Relaxed structures from a DFT study of the 180° domain wall on (11-20) in wurtzite Al0.917Gd0.083N

They can include metastable forms and reference structures, such as a clean host or a free molecule. Learned potentials proposed many of the starting structures, and made any amorphous part.

The alloy with the wall at one place (Al110Gd10N120), relaxed in r2SCAN+rVV10:
240
Lattice="10.1002 0 -0.0019 0 10.956 0.0136 -0.0047 2.7678 23.8004" pbc="T T T"
N 5.449 10.1 0.571
Gd 7.708 10.357 0.656
N 7.932 3.012 0.801
N 0.309 4.827 0.845
Al 7.336 4.819 0.78
N 5.386 4.865 0.843
N 7.995 8.221 0.792
Al 4.772 8.442 0.756
Al 9.873 8.368 0.83
N 2.811 8.495 0.825
N 0.157 10.277 0.831
Al 2.14 10.251 0.839
Al 9.851 3.046 0.86
N 2.776 3.064 0.918
Al 4.728 3.103 0.936
Al 2.21 4.839 0.86
N 7.987 5.792 2.23
Al 4.667 5.775 2.328
Al 7.31 7.54 2.335
N 5.372 7.559 2.32
N 0.283 2.119 2.418
Al 2.154 2.104 2.42
N 2.779 5.791 2.367
Al 9.859 5.754 2.389
N 0.372 7.571 2.414
Al 2.256 7.592 2.398
N 2.593 11.213 2.407
Gd 4.863 11.218 2.366
Al 9.857 0.306 2.51
Al 7.386 2.171 2.455
N 5.508 2.383 2.464
N 7.9 0.367 2.637
N 4.941 4.847 3.901
Al 4.828 8.388 3.946
N 7.944 8.465 3.918
N 2.769 2.965 3.996
Al 4.669 3.039 3.985
Al 9.89 3.015 4.034
Al 2.301 4.848 3.978
N 0.337 4.855 3.998
N 2.887 8.486 3.987
Al 9.838 8.485 3.956
N 0.322 10.302 4.041
Al 2.227 10.299 4.024
N 8.039 2.87 4.056
Gd 7.195 4.891 4.078
Al 7.36 10.283 4.114
N 5.464 10.136 4.28
N 5.54 7.328 5.311
N 5.393 2.128 5.492
Al 4.667 5.703 5.493
N 0.321 7.623 5.534
Al 7.405 7.595 5.529
N 0.371 2.096 5.607
Al 2.26 2.096 5.597
Al 7.34 2.068 5.58
N 2.769 5.786 5.615
Al 9.928 5.785 5.604
Al 2.196 7.609 5.558
N 2.873 11.23 5.582
N 7.965 11.247 5.62
Al 4.807 11.303 5.61
Al 9.844 11.257 5.59
N 8.108 5.912 5.821
N 5.531 4.732 6.848
N 2.893 3.044 7.148
Al 4.825 3.003 7.085
N 7.934 3.022 7.148
N 2.652 8.524 7.146
Al 9.822 8.538 7.097
Gd 4.905 8.61 7.057
N 7.848 8.6 7.075
Al 9.845 3.007 7.158
N 0.315 4.813 7.167
Al 2.193 4.837 7.167
Al 7.409 4.854 7.165
N 0.306 10.361 7.162
Al 2.208 10.363 7.169
Al 7.373 10.462 7.194
N 5.506 10.716 7.227
N 0.37 2.129 8.731
Al 2.281 2.141 8.732
Al 7.311 2.166 8.725
Al 9.826 5.739 8.731
N 2.641 5.775 8.744
N 0.247 7.58 8.661
Al 2.143 7.596 8.701
Al 7.444 7.684 8.693
N 2.878 11.282 8.723
Al 9.848 11.291 8.718
N 7.948 11.359 8.734
N 5.382 2.255 8.775
Gd 4.894 5.708 8.769
N 7.849 5.759 8.81
Al 4.791 11.39 8.786
N 5.594 7.77 8.972
N 8.085 8.765 10.05
Al 9.915 8.586 10.202
Al 7.302 10.438 10.242
N 2.861 3.033 10.331
N 7.94 2.97 10.309
Al 9.837 2.987 10.316
N 0.314 4.787 10.289
Al 2.191 4.826 10.323
N 2.817 8.534 10.253
N 0.394 10.386 10.253
Al 2.275 10.372 10.299
N 5.375 10.406 10.331
Al 4.775 3.019 10.42
Al 7.365 4.743 10.403
Al 4.73 8.605 10.382
N 5.492 4.729 10.643
N 0.319 7.542 11.721
Al 9.914 5.719 11.833
Al 2.303 7.572 11.821
Gd 7.434 7.607 11.802
Al 9.775 11.237 11.77
N 7.846 11.288 11.837
N 0.327 2.063 11.887
Al 2.261 2.069 11.873
N 5.361 2.084 11.916
Al 7.286 2.107 11.868
N 8.044 5.54 11.887
N 2.787 5.749 11.867
N 2.866 11.249 11.869
Al 4.798 11.284 11.893
Al 4.717 5.789 11.966
N 5.114 7.63 11.954
N 9.792 10.143 13.273
Al 0.384 8.448 13.371
N 2.36 3.014 13.531
Al 0.44 3.092 13.503
Al 5.466 3.089 13.52
N 7.375 3.058 13.51
Al 2.886 4.826 13.549
N 10.021 4.838 13.491
N 2.325 8.523 13.504
Al 3.002 10.301 13.521
N 4.9 10.351 13.531
Al 7.912 10.351 13.51
N 4.801 4.84 13.573
Al 8.079 4.78 13.554
Al 5.392 8.562 13.572
N 7.247 8.659 13.736
N 9.776 7.455 14.766
Al 0.415 5.753 15.024
Al 2.993 7.595 15.048
Gd 0.37 11.326 15.022
Al 3.033 2.147 15.079
N 4.924 2.146 15.066
Al 7.941 2.221 15.082
N 9.807 2.452 15.084
N 2.321 5.806 15.086
Al 5.463 5.761 15.051
N 7.374 5.752 15.054
N 4.878 7.569 15.057
Al 7.925 7.579 15.062
N 2.612 11.261 15.092
Al 5.491 11.285 15.07
N 7.442 11.329 15.087
N 2.329 3.064 16.632
Al 5.471 3.072 16.62
N 4.853 4.846 16.578
Al 2.944 4.881 16.645
Al 5.49 8.471 16.613
N 2.574 8.55 16.634
N 7.376 3.095 16.658
Al 0.405 3.157 16.674
Al 7.989 4.902 16.656
N 9.911 4.969 16.68
Gd 0.341 8.456 16.655
N 7.464 8.485 16.715
N 5.008 10.341 16.689
Al 3.088 10.358 16.678
Al 7.876 10.388 16.728
N 9.72 10.493 16.888
N 4.844 7.461 18.047
N 4.835 2.165 18.139
Al 5.459 5.711 18.132
Al 2.928 2.153 18.206
Al 7.994 2.175 18.192
N 9.916 2.206 18.239
N 2.321 5.783 18.219
N 7.384 5.784 18.236
Al 2.98 7.574 18.203
N 2.326 11.291 18.191
Al 5.465 11.368 18.235
Al 0.432 5.744 18.306
Al 8.022 7.581 18.326
N 7.359 11.33 18.297
Al 0.413 11.351 18.3
N 9.892 7.466 18.524
N 4.762 4.766 19.581
Al 5.434 3.032 19.703
N 7.368 3.095 19.709
Al 0.424 3.039 19.828
N 2.318 3.02 19.808
Al 2.898 4.841 19.775
N 9.979 4.825 19.85
Al 8.071 4.885 19.774
N 2.426 8.556 19.812
Al 8.073 10.436 19.828
Al 2.884 10.46 19.817
N 4.747 10.707 19.82
Al 0.456 8.556 19.897
Gd 5.408 8.611 19.851
N 7.648 8.613 19.85
N 9.989 10.414 19.866
N 7.702 5.903 21.317
N 4.819 13.19 21.344
Al 7.952 13.178 21.269
N 2.386 5.742 21.433
Al 0.447 5.786 21.415
Al 8.164 7.68 21.389
Al 0.424 11.31 21.435
N 2.312 11.317 21.424
N 7.381 11.336 21.417
Al 5.44 11.393 21.423
Al 2.92 13.118 21.402
N 9.87 13.109 21.402
Gd 5.465 5.634 21.509
Al 2.852 7.618 21.487
N 10.062 7.635 21.473
N 4.68 7.65 21.665
N 7.272 3.364 22.578
Al 5.425 3.035 22.913
Al 0.396 3.079 22.931
Al 8.113 4.974 22.874
N 7.382 8.521 22.89
Al 8.016 10.281 22.908
N 9.955 10.339 22.926
Al 2.903 10.351 22.943
N 4.829 10.359 22.902
N 2.271 3.022 22.984
N 10.007 4.881 23.003
Al 0.437 8.573 23.004
N 2.318 8.58 23.018
Al 5.438 8.602 23.018
Al 2.844 4.821 23.095
N 4.7 4.662 23.35

The alloy with the wall at one place (Al110Gd10N120), relaxed in r2SCAN+rVV10:
240
Lattice="10.1002 0 0 0 10.956 0 -0.0343 2.8118 23.7975" pbc="T T T"
N 0.487 10.145 0.586
Al 9.94 8.447 0.725
N 2.861 3.045 0.791
Al 4.76 3.023 0.836
Al 9.848 3.083 0.793
N 0.328 4.826 0.751
Al 2.258 4.818 0.826
N 2.936 8.485 0.79
Al 4.798 8.498 0.822
Al 2.35 10.272 0.753
N 5.327 10.284 0.832
N 7.915 2.95 0.863
Al 7.288 4.717 0.877
N 5.371 4.776 0.909
Al 7.234 10.325 0.918
N 8.046 8.668 1.13
N 0.495 7.411 2.1
Gd 9.847 0.337 2.317
Al 9.853 5.715 2.296
Al 2.328 7.526 2.305
N 5.35 7.547 2.331
N 2.811 0.298 2.36
Al 4.753 0.282 2.384
N 5.305 2.103 2.375
Al 7.203 2.133 2.411
Al 2.3 2.178 2.372
N 0.441 2.417 2.386
N 2.881 5.716 2.385
Al 4.77 5.728 2.373
N 7.922 5.781 2.357
Al 7.246 7.597 2.445
N 7.597 0.324 2.467
Al 4.76 3.039 3.921
N 7.912 3.054 3.937
N 5.395 4.811 3.873
Al 7.307 4.864 3.939
Al 4.756 8.437 3.915
Gd 9.866 8.43 3.942
N 2.857 3.042 3.979
Al 9.841 3.121 3.977
N 0.329 4.931 3.976
Al 2.244 4.856 3.972
N 2.788 8.45 3.973
N 7.631 8.531 4.022
N 5.223 10.302 4.005
Al 7.142 10.339 4.026
Al 2.353 10.351 4.024
N 0.508 10.464 4.194
N 5.385 2.122 5.429
Al 4.774 5.668 5.421
N 5.383 7.415 5.356
Al 2.231 2.132 5.535
Al 7.299 2.13 5.486
N 7.937 5.771 5.498
Al 7.251 7.551 5.547
Al 4.758 11.335 5.537
N 7.91 11.28 5.515
N 0.32 2.179 5.555
N 2.848 5.732 5.57
Al 9.828 5.72 5.602
Al 2.21 7.533 5.612
N 2.864 11.271 5.617
Al 9.819 11.326 5.612
N 0.347 7.448 5.813
N 5.496 4.678 6.806
Al 4.752 2.99 6.983
Al 7.354 4.802 7.01
N 2.838 3.046 7.098
N 7.921 3.001 7.059
Al 9.814 3.017 7.149
Gd 4.771 8.626 7.115
N 7.849 8.571 7.101
Al 7.354 10.452 7.141
N 5.501 10.693 7.12
N 0.285 4.811 7.17
Al 2.199 4.842 7.156
N 2.546 8.529 7.192
Al 9.808 8.53 7.209
N 0.229 10.39 7.2
Al 2.126 10.373 7.161
N 5.265 2.193 8.604
Al 7.197 2.166 8.578
N 7.834 5.789 8.618
N 0.329 2.138 8.704
Al 2.271 2.117 8.655
Gd 4.994 5.636 8.733
Al 9.802 5.775 8.694
Al 2.085 7.552 8.735
Al 7.42 7.632 8.693
N 2.812 11.27 8.686
Al 9.805 11.336 8.744
Al 4.744 11.365 8.682
N 7.885 11.35 8.745
N 2.66 5.763 8.758
N 0.152 7.596 8.795
N 5.548 7.671 8.846
N 7.199 3.265 10.082
Al 5.324 3.019 10.301
Al 0.508 3.107 10.331
N 2.377 3.065 10.299
Al 7.937 4.919 10.321
N 7.513 8.514 10.344
Al 2.93 10.273 10.316
N 4.846 10.272 10.251
Al 7.99 10.291 10.342
N 9.863 4.848 10.383
N 2.263 8.521 10.358
Al 0.336 8.559 10.415
Al 5.567 8.571 10.408
N 9.909 10.374 10.383
Al 2.856 4.858 10.452
N 4.723 4.714 10.731
N 4.765 1.905 11.652
Al 2.859 2.064 11.834
Gd 8.046 2.131 11.772
Al 5.395 11.142 11.817
N 0.181 2.139 11.926
Al 0.367 5.805 11.936
N 2.249 5.829 11.943
N 7.381 5.786 11.946
Al 2.919 7.623 11.888
Al 7.997 7.617 11.902
N 4.831 7.654 11.873
N 7.267 11.05 11.87
Al 0.502 11.227 11.917
N 2.369 11.182 11.886
Al 5.435 5.861 12.004
N 9.896 7.616 11.972
N 7.275 8.599 13.31
Al 5.396 8.556 13.444
Al 7.952 10.333 13.45
Al 0.52 3.059 13.543
N 2.497 3.058 13.527
Gd 5.267 3.058 13.5
N 9.959 4.879 13.533
Al 2.882 4.977 13.523
Al 0.475 8.536 13.503
N 2.387 8.531 13.488
Al 2.941 10.352 13.491
N 4.832 10.372 13.454
N 9.893 10.35 13.478
Al 8.027 4.85 13.555
N 4.723 5.19 13.564
N 7.51 3.079 13.657
N 2.281 11.262 15.034
N 9.949 2.136 15.103
N 7.282 5.561 15.118
Al 0.46 5.8 15.111
N 2.345 5.809 15.132
Al 5.404 5.821 15.127
N 0.028 7.63 15.084
Al 2.946 7.63 15.088
N 4.931 7.647 15.054
Al 5.434 11.179 15.057
N 7.392 11.231 15.084
Al 0.396 11.263 15.051
Al 2.899 2.094 15.181
Al 8.017 2.126 15.157
Gd 7.897 7.662 15.181
N 4.784 1.963 15.401
N 4.702 10.207 16.449
Al 2.863 10.35 16.607
N 9.965 10.343 16.633
N 7.38 3.022 16.738
Al 0.409 3.094 16.661
N 2.29 3.098 16.663
Al 5.441 3.116 16.738
Al 7.959 4.833 16.701
Al 2.926 4.888 16.684
N 4.834 4.886 16.654
N 9.878 4.902 16.665
Al 0.484 8.54 16.666
N 2.342 8.533 16.666
Al 5.351 8.515 16.664
Al 8.063 10.41 16.706
N 7.221 8.743 17.028
N 4.71 7.478 18.055
N 9.978 2.217 18.247
Al 0.394 5.794 18.246
Al 5.427 5.775 18.22
N 7.374 5.859 18.247
Al 2.86 7.587 18.22
N 9.953 7.629 18.223
Al 0.411 11.326 18.212
N 2.356 11.333 18.198
Gd 5.456 11.386 18.168
N 7.724 11.36 18.241
Al 8.083 2.22 18.294
Al 2.869 2.251 18.266
N 4.73 2.501 18.336
N 2.292 5.77 18.257
Al 8.052 7.677 18.343
Al 0.411 3.114 19.823
N 7.375 3.156 19.806
Al 2.924 4.92 19.843
Al 7.978 4.934 19.82
N 9.889 4.921 19.83
Al 0.401 8.534 19.839
N 2.349 8.52 19.836
Al 2.791 10.409 19.838
Al 8.158 10.431 19.796
N 10.064 10.404 19.825
N 2.302 3.114 19.856
Al 5.447 3.203 19.878
N 4.852 4.999 19.88
Gd 5.446 8.49 19.884
N 7.72 8.585 19.952
N 4.626 10.5 19.982
N 7.26 11.468 21.097
Al 0.413 5.776 21.429
N 2.296 5.784 21.42
N 7.389 5.769 21.415
N 9.99 7.591 21.441
Al 0.439 11.338 21.418
N 2.329 11.356 21.443
Al 5.381 11.411 21.364
N 9.881 13.136 21.355
Al 2.94 13.162 21.396
N 4.837 13.203 21.427
Al 7.963 13.187 21.354
Al 5.463 5.771 21.508
Al 8.094 7.542 21.474
Al 2.851 7.593 21.466
N 4.695 7.454 21.677
Al 0.46 3.075 22.877
N 2.385 3.127 22.928
Al 0.438 8.605 22.942
Al 2.958 10.373 22.934
N 9.946 10.356 22.885
N 7.369 3.04 22.994
Al 5.433 3.09 22.991
Al 7.968 4.834 22.985
N 9.898 4.847 22.983
Al 2.947 4.894 22.953
N 4.878 4.852 23.024
N 7.284 8.24 22.973
N 2.356 8.604 22.985
N 4.998 10.355 22.965
Gd 7.664 10.386 22.99
Al 5.372 8.438 23.054

The alloy with the wall at one place (Al110Gd10N120), relaxed in r2SCAN+rVV10:
240
Lattice="10.1002 0 0 0 10.956 0 -0.0343 2.8118 23.7975" pbc="T T T"
N 0.493 10.146 0.59
Al 9.945 8.449 0.728
N 2.867 3.049 0.794
Al 4.764 3.027 0.843
Al 9.853 3.086 0.795
N 0.332 4.828 0.753
Al 2.262 4.822 0.828
N 2.941 8.489 0.791
Al 4.802 8.5 0.825
Al 2.356 10.276 0.757
N 5.332 10.286 0.839
N 7.919 2.953 0.864
Al 7.293 4.718 0.881
N 5.377 4.779 0.917
Al 7.238 10.325 0.922
N 8.052 8.67 1.133
N 0.5 7.412 2.101
Gd 9.851 0.344 2.316
Al 9.856 5.718 2.298
Al 2.333 7.53 2.304
N 5.356 7.551 2.334
N 2.822 0.304 2.36
Al 4.762 0.287 2.389
N 5.311 2.11 2.385
Al 7.209 2.136 2.411
Al 2.308 2.183 2.376
N 0.451 2.421 2.385
N 2.888 5.721 2.384
Al 4.777 5.732 2.382
N 7.925 5.783 2.361
Al 7.252 7.599 2.448
N 7.601 0.327 2.467
Al 4.766 3.048 3.931
N 7.921 3.056 3.93
N 5.402 4.817 3.889
Al 7.313 4.864 3.946
Al 4.759 8.445 3.914
Gd 9.875 8.436 3.94
N 2.865 3.051 3.981
Al 9.85 3.124 3.974
N 0.331 4.935 3.976
Al 2.247 4.863 3.965
N 2.794 8.459 3.967
N 7.639 8.532 4.024
N 5.232 10.311 4.014
Al 7.151 10.34 4.024
Al 2.364 10.359 4.021
N 0.521 10.469 4.185
N 5.396 2.146 5.448
Al 4.777 5.677 5.435
N 5.384 7.423 5.352
Al 2.253 2.144 5.543
Al 7.31 2.133 5.479
N 0.34 2.182 5.547
N 7.931 5.771 5.509
Al 7.254 7.549 5.545
N 7.927 11.282 5.507
Al 4.772 11.354 5.545
N 2.85 5.738 5.558
Al 9.819 5.721 5.602
Al 2.219 7.543 5.607
N 2.88 11.288 5.611
Al 9.838 11.328 5.606
N 0.353 7.447 5.809
N 5.489 4.728 6.863
Al 4.798 3.008 7.022
N 7.923 3.002 7.03
Al 7.355 4.818 7.045
Al 9.82 3.009 7.132
N 2.87 3.057 7.116
Al 2.167 4.846 7.116
Gd 4.81 8.638 7.11
N 7.83 8.558 7.108
Al 2.159 10.391 7.146
Al 7.375 10.454 7.128
N 5.518 10.72 7.129
N 0.259 4.805 7.163
N 2.581 8.55 7.166
Al 9.807 8.525 7.203
N 0.248 10.384 7.182
Al 7.311 2.183 8.605
N 0.383 2.11 8.685
Al 2.279 2.135 8.682
N 5.375 2.251 8.685
N 2.579 5.794 8.696
N 7.827 5.784 8.667
Al 9.79 5.77 8.722
Al 2.09 7.614 8.728
Al 7.377 7.625 8.721
N 2.88 11.275 8.705
Al 4.812 11.379 8.724
Gd 4.829 5.646 8.763
N 0.195 7.61 8.789
N 7.911 11.306 8.755
Al 9.82 11.28 8.759
N 5.532 7.683 8.911
N 8.073 3.216 9.954
Al 9.908 3.084 10.204
Al 4.731 3 10.314
N 2.802 3.079 10.277
N 0.278 4.901 10.332
Al 2.146 4.89 10.3
Al 7.378 4.895 10.331
N 2.836 8.521 10.262
Al 4.751 8.547 10.329
N 7.922 8.488 10.285
N 0.367 10.317 10.266
Al 2.249 10.334 10.253
N 5.367 10.332 10.25
Al 7.297 10.264 10.264
Al 9.8 8.53 10.356
N 5.51 4.68 10.675
N 5.225 1.934 11.685
Al 2.245 2.107 11.841
Gd 7.508 2.093 11.751
N 2.773 5.805 11.812
Al 2.264 7.609 11.827
N 5.3 7.605 11.839
Al 7.242 7.595 11.797
N 8.066 10.98 11.785
N 2.744 11.241 11.837
Al 4.686 11.189 11.779
N 0.262 2.123 11.855
Al 4.717 5.845 11.926
N 7.933 5.82 11.915
Al 9.848 5.842 11.894
N 0.342 7.627 11.89
Al 9.943 11.183 11.851
N 7.277 8.648 13.324
N 2.41 3.044 13.54
Al 2.811 4.948 13.536
Al 0.515 8.545 13.544
N 2.431 8.528 13.501
Al 5.389 8.58 13.459
Al 2.904 10.346 13.524
Al 8.037 10.303 13.486
N 4.818 10.371 13.466
Al 0.403 3.054 13.552
Gd 5.198 3.062 13.576
Al 8.035 4.835 13.587
N 9.989 4.878 13.554
N 4.669 5.155 13.602
N 9.977 10.311 13.557
N 7.506 3.09 13.7
N 9.928 2.123 15.122
N 7.271 5.561 15.124
Al 0.457 5.798 15.125
N 2.331 5.812 15.136
Al 5.402 5.815 15.122
N 0.025 7.621 15.089
Al 2.968 7.621 15.088
N 4.937 7.637 15.053
Gd 7.897 7.656 15.15
Al 5.435 11.168 15.059
N 7.393 11.227 15.079
Al 0.41 11.259 15.085
N 2.282 11.26 15.062
Al 2.865 2.084 15.205
Al 8.001 2.118 15.175
N 4.755 1.935 15.455
N 4.711 10.187 16.453
Al 2.873 10.338 16.621
Al 0.395 3.093 16.674
N 2.275 3.1 16.677
Al 7.947 4.83 16.71
Al 2.921 4.887 16.689
N 4.829 4.883 16.656
N 9.867 4.898 16.674
Al 0.483 8.534 16.673
N 2.343 8.524 16.665
Al 5.365 8.5 16.666
N 9.965 10.338 16.655
Al 8.063 10.4 16.711
N 7.367 3.018 16.756
Al 5.43 3.113 16.762
N 7.236 8.725 17.014
N 4.712 7.473 18.058
Al 5.425 5.77 18.226
Al 2.861 7.584 18.223
N 9.956 7.623 18.23
Al 0.414 11.321 18.225
N 2.36 11.331 18.205
Gd 5.444 11.392 18.163
N 7.712 11.352 18.244
Al 8.076 2.212 18.307
N 9.972 2.211 18.258
Al 2.864 2.253 18.279
Al 0.392 5.79 18.254
N 2.291 5.768 18.261
N 7.37 5.853 18.255
Al 8.055 7.669 18.34
N 4.72 2.507 18.358
Al 0.408 3.112 19.832
N 7.374 3.153 19.817
Al 2.924 4.919 19.849
Al 7.976 4.932 19.827
N 9.888 4.919 19.837
Al 0.402 8.532 19.843
N 2.352 8.519 19.839
Al 2.795 10.408 19.846
Al 8.154 10.427 19.8
N 10.062 10.402 19.834
N 2.297 3.115 19.866
Al 5.447 3.203 19.893
N 4.852 5 19.889
Gd 5.447 8.489 19.887
N 7.72 8.58 19.95
N 4.63 10.501 19.984
N 7.264 11.466 21.103
Al 0.415 5.776 21.434
N 2.297 5.786 21.425
N 7.39 5.769 21.42
N 9.991 7.591 21.444
Al 0.439 11.337 21.423
N 2.331 11.356 21.447
Al 5.384 11.411 21.368
N 9.882 13.135 21.364
Al 2.941 13.162 21.403
N 4.838 13.202 21.438
Al 7.965 13.185 21.363
Al 5.465 5.773 21.515
Al 8.095 7.542 21.476
Al 2.854 7.594 21.47
N 4.698 7.456 21.683
Al 0.464 3.075 22.882
N 2.388 3.13 22.933
Al 0.44 8.606 22.945
Al 2.962 10.374 22.938
N 9.948 10.356 22.89
N 7.372 3.041 22.999
Al 5.436 3.091 22.998
Al 7.972 4.835 22.989
N 9.902 4.847 22.987
Al 2.951 4.896 22.959
N 4.882 4.854 23.032
N 7.287 8.24 22.976
N 2.358 8.607 22.986
N 5.002 10.356 22.968
Gd 7.666 10.386 22.996
Al 5.376 8.439 23.06

The alloy with the wall at one place (Al110Gd10N120), relaxed in r2SCAN+rVV10:
240
Lattice="10.1002 0 0 0 10.956 0 -0.0343 2.8118 23.7975" pbc="T T T"
N 0.492 10.145 0.591
Al 9.944 8.448 0.727
N 2.865 3.047 0.795
Al 4.762 3.024 0.843
Al 9.853 3.085 0.796
N 0.332 4.827 0.754
Al 2.262 4.82 0.829
N 2.939 8.487 0.791
Al 4.8 8.498 0.824
Al 2.355 10.274 0.757
N 5.33 10.283 0.838
N 7.919 2.952 0.868
Al 7.289 4.717 0.886
N 5.372 4.777 0.917
Al 7.236 10.324 0.921
N 8.051 8.668 1.132
N 0.499 7.411 2.101
Gd 9.849 0.342 2.316
Al 9.856 5.717 2.298
Al 2.332 7.529 2.305
N 5.354 7.549 2.333
N 2.82 0.302 2.361
Al 4.76 0.285 2.388
N 5.309 2.107 2.384
Al 7.207 2.135 2.411
Al 2.307 2.181 2.377
N 0.45 2.42 2.386
N 2.886 5.72 2.386
Al 4.775 5.73 2.381
N 7.925 5.782 2.362
Al 7.251 7.598 2.447
N 7.599 0.325 2.467
Al 4.764 3.045 3.929
N 7.92 3.055 3.93
N 5.401 4.815 3.886
Al 7.313 4.863 3.944
Al 4.758 8.443 3.915
Gd 9.874 8.435 3.94
N 2.864 3.049 3.984
Al 9.85 3.123 3.975
N 0.331 4.934 3.976
Al 2.247 4.861 3.968
N 2.794 8.456 3.97
N 7.638 8.531 4.021
N 5.231 10.308 4.013
Al 7.15 10.339 4.023
Al 2.363 10.358 4.022
N 0.52 10.468 4.185
N 5.394 2.141 5.445
Al 4.778 5.673 5.431
N 5.383 7.421 5.354
Al 2.252 2.142 5.547
Al 7.308 2.131 5.476
N 0.339 2.18 5.548
N 7.933 5.771 5.504
Al 7.254 7.547 5.541
N 7.926 11.28 5.505
Al 4.769 11.35 5.544
N 2.851 5.734 5.566
Al 9.821 5.721 5.601
Al 2.222 7.542 5.612
N 2.878 11.285 5.615
Al 9.838 11.327 5.606
N 0.356 7.447 5.808
N 5.494 4.72 6.853
Al 4.794 3.003 7.017
N 7.922 3.001 7.026
Al 7.358 4.817 7.037
Al 9.818 3.008 7.132
N 2.866 3.054 7.125
Al 2.165 4.841 7.124
Gd 4.817 8.634 7.117
N 7.829 8.557 7.101
Al 7.373 10.453 7.124
N 5.515 10.717 7.128
N 0.26 4.804 7.162
N 2.588 8.546 7.175
Al 9.808 8.525 7.198
N 0.248 10.383 7.181
Al 2.159 10.387 7.152
Al 7.303 2.18 8.595
N 0.374 2.11 8.686
Al 2.266 2.132 8.694
N 5.365 2.242 8.674
Gd 4.822 5.652 8.737
N 2.574 5.788 8.714
N 7.84 5.789 8.653
Al 9.805 5.77 8.723
Al 2.099 7.614 8.743
Al 7.383 7.629 8.718
N 2.87 11.27 8.716
N 7.909 11.309 8.748
Al 4.803 11.372 8.725
N 0.205 7.611 8.78
Al 9.819 11.281 8.758
N 5.538 7.68 8.923
N 8.063 3.21 9.947
Al 9.898 3.082 10.207
N 5.359 10.334 10.242
Al 7.294 10.278 10.25
Al 4.7 2.991 10.29
N 2.771 3.064 10.3
N 0.286 4.901 10.335
Al 2.163 4.887 10.325
Al 7.375 4.899 10.294
N 2.837 8.506 10.29
Al 4.765 8.549 10.338
N 7.933 8.505 10.265
Al 9.814 8.532 10.336
N 0.353 10.333 10.277
Al 2.247 10.333 10.272
N 5.499 4.673 10.624
N 5.211 1.915 11.653
Gd 7.426 2.141 11.744
Al 7.291 7.625 11.813
N 8.007 11.015 11.816
Al 4.686 11.158 11.812
N 0.197 2.134 11.875
Al 2.176 2.109 11.901
N 2.848 5.779 11.887
Al 4.779 5.844 11.937
N 7.932 5.813 11.893
Al 9.826 5.812 11.908
N 0.361 7.609 11.88
Al 2.26 7.609 11.891
N 5.369 7.651 11.88
N 2.772 11.227 11.874
Al 9.865 11.19 11.864
N 7.943 8.591 13.245
N 2.867 8.535 13.445
Al 4.784 8.55 13.433
Al 9.854 8.547 13.396
N 0.319 10.329 13.435
Al 2.226 10.313 13.444
N 5.374 10.342 13.377
Al 7.309 10.314 13.373
N 2.625 3.011 13.518
Gd 4.91 3.049 13.494
Al 9.826 3.098 13.518
N 0.291 4.894 13.467
Al 2.211 4.852 13.454
Al 7.315 4.955 13.494
N 5.415 5.156 13.484
N 7.848 3.175 13.665
Al 0.429 5.835 15.125
N 2.368 5.799 15.108
Al 2.937 7.598 15.106
N 4.959 7.619 15.082
N 10.072 7.642 15.058
Al 5.412 11.181 15.078
N 7.374 11.24 15.109
Al 0.379 11.278 15.083
N 2.271 11.268 15.086
Al 2.843 2.074 15.2
Al 7.97 2.119 15.214
N 9.89 2.11 15.151
N 7.33 5.609 15.225
Al 5.436 5.82 15.174
Gd 7.795 7.697 15.23
N 4.778 1.946 15.433
N 4.671 10.185 16.43
Al 0.457 8.535 16.641
Al 2.845 10.334 16.608
N 9.943 10.336 16.641
Al 0.402 3.089 16.664
N 2.279 3.092 16.673
Al 7.984 4.836 16.739
Al 2.913 4.88 16.674
N 4.816 4.873 16.656
N 9.893 4.896 16.672
N 2.317 8.513 16.657
Al 5.323 8.51 16.692
Al 8.05 10.421 16.725
N 7.357 3.034 16.766
Al 5.429 3.11 16.755
N 7.175 8.782 17.1
N 4.687 7.464 18.068
Al 5.419 5.766 18.231
Al 2.839 7.579 18.226
N 9.944 7.628 18.219
Al 0.402 11.324 18.221
N 2.348 11.323 18.204
Gd 5.444 11.374 18.151
Al 2.862 2.244 18.276
Al 8.075 2.225 18.316
N 9.972 2.218 18.256
Al 0.392 5.792 18.255
N 2.286 5.762 18.257
N 7.368 5.864 18.275
N 7.713 11.374 18.259
N 4.723 2.491 18.352
Al 8.046 7.683 18.367
Al 0.408 3.113 19.83
N 7.372 3.161 19.823
Al 2.921 4.915 19.846
Al 7.974 4.938 19.84
N 9.886 4.921 19.838
Al 0.391 8.535 19.842
N 2.34 8.518 19.838
Al 2.79 10.405 19.843
Al 8.151 10.437 19.808
N 10.057 10.405 19.831
N 2.298 3.111 19.863
Al 5.445 3.196 19.89
N 4.848 4.992 19.889
Gd 5.452 8.487 19.883
N 7.725 8.59 19.977
N 4.628 10.498 19.978
N 7.259 11.472 21.109
Al 0.415 5.776 21.436
N 2.297 5.784 21.423
N 7.387 5.772 21.43
N 9.991 7.59 21.447
Al 0.439 11.338 21.422
N 2.33 11.353 21.445
Al 5.381 11.409 21.365
N 9.88 13.136 21.363
Al 2.939 13.16 21.402
N 4.835 13.2 21.436
Al 7.963 13.188 21.366
Al 5.461 5.771 21.514
Al 8.095 7.542 21.49
Al 2.851 7.593 21.468
N 4.697 7.456 21.678
Al 0.463 3.075 22.883
N 2.387 3.128 22.933
Al 0.441 8.605 22.945
Al 2.96 10.373 22.937
N 9.949 10.355 22.889
N 7.37 3.043 23.002
Al 5.433 3.09 22.997
Al 7.97 4.834 22.994
N 9.901 4.847 22.988
Al 2.949 4.894 22.958
N 4.879 4.852 23.031
N 7.284 8.24 22.985
N 2.359 8.604 22.986
N 4.999 10.353 22.967
Gd 7.665 10.384 22.995
Al 5.374 8.437 23.059
